Relaxed surfaces of Si7C5 (Pmc21)

Miller indices refer to the conventional cell with roughly a = 3.1 Å, b = 17.4 Å, c = 5.1 Å. A slab's termination, or an adsorbate's site, needn't be the most stable one. Unless it was free, the lattice is the bulk crystal's, which may come from another functional.

A (010) slab (10 C and 14 Si atoms), relaxed in r2SCAN:
24
Lattice="3.109 0 0 0 5.1977 0 0 0 29.096" pbc="T T F"
Si 1.554 3.066 6.645
Si 1.554 0.363 7.319
C 0 0.636 8.387
Si 0 2.532 8.388
C 0 3.229 10.141
Si 0 5.155 10.125
C 1.554 0.617 11.006
Si 1.554 2.556 11.013
C 1.554 3.215 12.786
Si 1.554 5.16 12.78
C 0 0.616 13.658
Si 0 2.56 13.664
C 0 3.215 15.438
Si 0 5.159 15.432
C 1.554 0.616 16.31
Si 1.554 2.561 16.316
C 1.554 3.216 18.09
Si 1.554 5.155 18.083
C 0 0.63 18.955
Si 0 2.556 18.971
C 0 3.234 20.709
Si 0 5.13 20.708
Si 1.554 2.962 21.777
Si 1.554 0.467 22.451

A (010) slab with H added as an adsorbate (20 C, 1 H and 28 Si atoms), relaxed in r2SCAN with the first 24 atoms held:
49
Lattice="3.109 5.1977 0 -3.109 5.1977 0 0 0 29.096" pbc="T T F"
Si -1.554 3.066 5.395
Si 1.554 3.066 5.395
Si -1.554 5.561 6.069
Si 1.554 5.561 6.069
C 0 0.636 7.137
Si 0 2.532 7.138
C 0 5.833 7.137
Si 0 7.729 7.138
C 0 3.229 8.891
Si 0 5.155 8.875
C 0 8.426 8.891
Si 0 10.353 8.875
C -1.554 5.814 9.756
C 1.554 5.814 9.756
Si -1.554 7.754 9.763
Si 1.554 7.754 9.763
C -1.554 3.215 11.536
C 1.554 3.215 11.536
Si -1.554 5.16 11.53
Si 1.554 5.16 11.53
C 0 0.616 12.408
Si 0 2.56 12.414
C 0 5.813 12.408
Si 0 7.757 12.414
C -0.001 3.215 14.189
Si -0.002 5.159 14.182
C 0.001 8.413 14.189
Si 0.002 10.357 14.182
C 1.554 5.817 15.05
C -1.554 5.811 15.069
Si -1.554 7.755 15.064
Si 1.554 7.762 15.071
C 1.554 3.214 16.832
Si 1.554 5.158 16.814
C -1.554 3.218 16.857
Si -1.554 5.156 16.853
C -0.015 0.628 17.704
Si 0.006 2.556 17.722
C 0.015 5.826 17.704
Si -0.006 7.753 17.722
C 0.058 3.231 19.471
Si 0.135 5.128 19.459
Si 2.974 5.128 19.459
C -0.058 8.428 19.471
Si -1.554 2.974 20.421
Si 1.554 2.652 20.494
Si -1.554 5.537 21.051
Si 1.554 5.929 21.29
H 1.554 3.39 21.78

A (010) slab (20 C and 28 Si atoms), relaxed in HSE06+D4 with the first 24 atoms held:
48
Lattice="3.109 5.1977 0 -3.109 5.1977 0 0 0 29.096" pbc="T T F"
Si -1.554 3.066 5.395
Si 1.554 3.066 5.395
Si -1.554 5.561 6.069
Si 1.554 5.561 6.069
C 0 0.636 7.137
Si 0 2.532 7.138
C 0 5.833 7.137
Si 0 7.729 7.138
C 0 3.229 8.891
Si 0 5.155 8.875
C 0 8.426 8.891
Si 0 10.353 8.875
C -1.554 5.814 9.756
C 1.554 5.814 9.756
Si -1.554 7.754 9.763
Si 1.554 7.754 9.763
C -1.554 3.215 11.536
C 1.554 3.215 11.536
Si -1.554 5.16 11.53
Si 1.554 5.16 11.53
C 0 0.616 12.408
Si 0 2.56 12.414
C 0 5.813 12.408
Si 0 7.757 12.414
C 0 3.216 14.176
Si 0 5.158 14.168
C 0 8.414 14.176
Si 0 10.355 14.168
C -1.554 5.815 15.034
C 1.554 5.815 15.034
Si -1.554 7.758 15.04
Si 1.554 7.758 15.04
C -1.554 3.218 16.803
C 1.554 3.218 16.803
Si -1.554 5.156 16.796
Si 1.554 5.156 16.796
C 0 0.632 17.657
Si 0 2.556 17.668
C 0 5.829 17.657
Si 0 7.753 17.668
C 0 3.241 19.401
Si 0 5.139 19.403
C 0 8.438 19.401
Si 0 10.336 19.403
Si -1.554 2.891 20.418
Si 1.554 2.891 20.418
Si -1.554 5.681 21.139
Si 1.554 5.681 21.139

A (010) slab with H added as an adsorbate (20 C, 1 H and 28 Si atoms), relaxed in HSE06+D4 with the first 24 atoms held:
49
Lattice="3.109 5.1977 0 -3.109 5.1977 0 0 0 29.096" pbc="T T F"
Si -1.554 3.066 5.395
Si 1.554 3.066 5.395
Si -1.554 5.561 6.069
Si 1.554 5.561 6.069
C 0 0.636 7.137
Si 0 2.532 7.138
C 0 5.833 7.137
Si 0 7.729 7.138
C 0 3.229 8.891
Si 0 5.155 8.875
C 0 8.426 8.891
Si 0 10.353 8.875
C -1.554 5.814 9.756
C 1.554 5.814 9.756
Si -1.554 7.754 9.763
Si 1.554 7.754 9.763
C -1.554 3.215 11.536
C 1.554 3.215 11.536
Si -1.554 5.16 11.53
Si 1.554 5.16 11.53
C 0 0.616 12.408
Si 0 2.56 12.414
C 0 5.813 12.408
Si 0 7.757 12.414
C -0.001 3.216 14.177
Si -0.002 5.157 14.166
C 0.001 8.413 14.177
Si 0.002 10.355 14.166
C -1.554 5.811 15.04
C 1.554 5.817 15.02
Si -1.554 7.752 15.037
Si 1.554 7.759 15.046
C -1.554 3.218 16.819
C 1.554 3.213 16.794
Si -1.554 5.154 16.811
Si 1.554 5.155 16.771
C -0.016 0.628 17.648
C 0.016 5.826 17.648
Si 0.006 2.553 17.672
Si -0.006 7.751 17.672
C 0.057 3.233 19.41
Si 0.132 5.127 19.389
Si 2.977 5.127 19.389
C -0.057 8.431 19.41
Si -1.554 2.968 20.349
Si 1.554 2.654 20.423
Si -1.554 5.535 20.97
Si 1.554 5.932 21.232
H 1.554 3.401 21.705
